Relaxed point defects in HfMg4O6 (C2)

Each is one defect in a periodic cell, named by the atoms that it adds and removes. Nearby atoms may have rearranged, and its site needn't be the most stable one. Unless it was free, the lattice is the bulk crystal's, which may come from another functional.

Mg in place of one Hf atom (Hf15Mg65O96, charge -2), relaxed in r2SCAN:
176
Lattice="-12.282 0 4.9511 8.7485 -9.0385 4.8906 8.7485 9.0385 4.8906" pbc="T T T"
O 0.756 -0.013 1.338
Mg -0.908 0.035 2.365
Mg 1.705 1.434 2.386
Mg 4.362 3.109 2.441
Mg 1.712 -1.391 2.458
O 5.376 -4.488 3.586
O 5.18 -1.64 3.64
O -7.754 0.018 3.639
O -2.49 0.015 3.626
O 2.768 0.015 3.619
O 5.386 4.536 3.597
O 2.509 -2.884 3.657
O -0.087 -1.657 3.674
O -0.115 1.646 3.689
O 5.144 1.637 3.651
O 2.556 2.873 3.657
Mg 8.748 -7.515 4.892
Mg 6.236 -6.123 4.894
Hf -4.396 -2.987 4.935
Hf 0.858 -2.986 4.912
Hf 6.116 -3.009 4.895
Mg -7.026 -1.526 4.932
Mg -1.76 -1.518 4.91
Mg 3.495 -1.531 4.901
Mg 8.748 -1.534 4.891
Hf -7.038 1.547 4.929
Hf -1.764 1.544 4.9
Hf 3.481 1.529 4.893
Hf 8.748 1.539 4.891
Mg -4.4 2.976 4.928
Mg 0.857 2.993 4.905
Mg 6.112 2.996 4.898
Hf 6.138 6.065 4.892
Mg 8.748 7.644 4.891
O 9.728 -2.878 6.138
O 7.095 1.635 6.142
O 9.691 2.88 6.148
O 9.722 6.141 6.14
O 1.843 -7.409 6.16
O 7.054 -7.423 6.189
O -0.803 -6.155 6.155
O 4.425 -6.151 6.163
O 9.701 -6.124 6.183
O -3.666 -4.491 6.219
O 1.593 -4.504 6.22
O 6.858 -4.49 6.201
O -6.048 -2.878 6.18
O -0.792 -2.889 6.173
O 4.467 -2.888 6.152
O -8.708 -1.643 6.199
O -3.455 -1.638 6.186
O 1.804 -1.645 6.173
O 7.061 -1.643 6.156
O -6.292 0.021 6.242
O -1.033 0.02 6.229
O 4.224 0.016 6.213
O 9.479 0.022 6.19
O -8.665 1.624 6.199
O -3.421 1.627 6.188
O 1.839 1.633 6.165
O -6.084 2.882 6.195
O -0.828 2.884 6.188
O 4.43 2.877 6.164
O -3.666 4.532 6.231
O 1.596 4.539 6.218
O 6.854 4.539 6.2
O -0.787 6.152 6.17
O 4.47 6.151 6.155
O 1.803 7.401 6.173
O 7.046 7.397 6.161
Mg 7.946 -5.975 7.239
Mg 5.294 -7.588 7.317
Mg 10.474 -4.604 7.317
Mg 13.118 -3.075 7.346
Mg 10.501 -1.413 7.339
Mg 13.133 -0.045 7.345
Mg 10.494 1.442 7.35
Mg 13.135 3.109 7.342
Mg 10.497 4.478 7.345
Mg 7.88 5.972 7.339
Mg -0.079 -7.588 7.417
Mg 2.607 -5.939 7.367
Mg -5.26 -4.604 7.416
Mg -0.036 -4.59 7.372
Mg 5.25 -4.589 7.362
Mg -7.903 -3.075 7.388
Mg -2.649 -3.086 7.377
Mg 2.607 -3.084 7.367
Mg 7.864 -3.086 7.356
Mg -5.286 -1.413 7.395
Mg -0.029 -1.416 7.381
Mg 5.243 -1.416 7.352
Mg -7.918 -0.045 7.388
Mg -2.652 -0.045 7.376
Mg 2.607 -0.048 7.367
Mg 7.867 -0.044 7.358
Mg -5.279 1.442 7.384
Mg -0.019 1.442 7.371
Mg 5.234 1.442 7.363
Mg -2.645 3.107 7.375
Mg 2.607 3.106 7.367
Mg 7.86 3.106 7.359
Mg -5.282 4.478 7.388
Mg -0.021 4.481 7.379
Mg 5.236 4.481 7.355
Mg -2.665 5.972 7.394
Mg 2.608 5.966 7.367
Mg -0.026 7.63 7.373
Mg 5.241 7.63 7.36
Mg 2.608 9.008 7.367
Mg -2.732 -5.974 7.495
O -1.839 -7.423 8.545
O -1.643 -4.49 8.533
O 3.622 -4.503 8.514
O 8.881 -4.491 8.514
O 8.67 -1.637 8.548
O 13.923 -1.642 8.535
O -4.265 0.023 8.543
O 0.99 0.017 8.521
O 6.248 0.02 8.505
O 11.507 0.021 8.492
O 8.635 1.628 8.546
O 13.88 1.625 8.535
O 6.043 2.885 8.546
O 11.299 2.882 8.539
O -1.639 4.539 8.534
O 3.618 4.54 8.516
O 8.881 4.532 8.502
O 3.372 -7.409 8.573
O 0.79 -6.15 8.571
O 6.018 -6.155 8.579
O -4.486 -6.123 8.551
O -4.513 -2.877 8.595
O 0.748 -2.888 8.581
O 6.007 -2.888 8.56
O 11.263 -2.878 8.553
O -1.846 -1.643 8.578
O 3.41 -1.644 8.561
O -1.881 1.636 8.591
O 3.375 1.633 8.569
O -4.476 2.88 8.586
O 0.785 2.877 8.569
O -4.507 6.142 8.593
O 0.745 6.152 8.578
O 6.002 6.152 8.563
O -1.831 7.397 8.573
O 3.412 7.401 8.561
Mg -1.021 -6.123 9.84
Hf -0.901 -3.009 9.839
Hf 4.357 -2.985 9.822
Hf 9.611 -2.987 9.799
Mg 1.72 -1.531 9.832
Mg 6.975 -1.518 9.824
Mg 12.241 -1.526 9.801
Hf 1.734 1.529 9.841
Hf 6.979 1.544 9.834
Hf 12.253 1.547 9.805
Mg -0.897 2.996 9.836
Mg 4.358 2.993 9.828
Mg 9.614 2.976 9.805
Hf -0.923 6.065 9.842
O 5.329 1.646 11.045
O -0.162 -4.488 11.147
O 2.705 -2.885 11.077
O 5.302 -1.657 11.061
O 0.035 -1.641 11.094
O 2.447 0.015 11.114
O 7.705 0.015 11.108
O 12.969 0.018 11.095
O 0.07 1.636 11.083
O 2.659 2.873 11.078
O -0.171 4.536 11.136
Mg 3.503 -1.391 12.276
Mg 3.51 1.434 12.348
Mg 6.123 0.034 12.37
O 4.459 -0.013 13.396
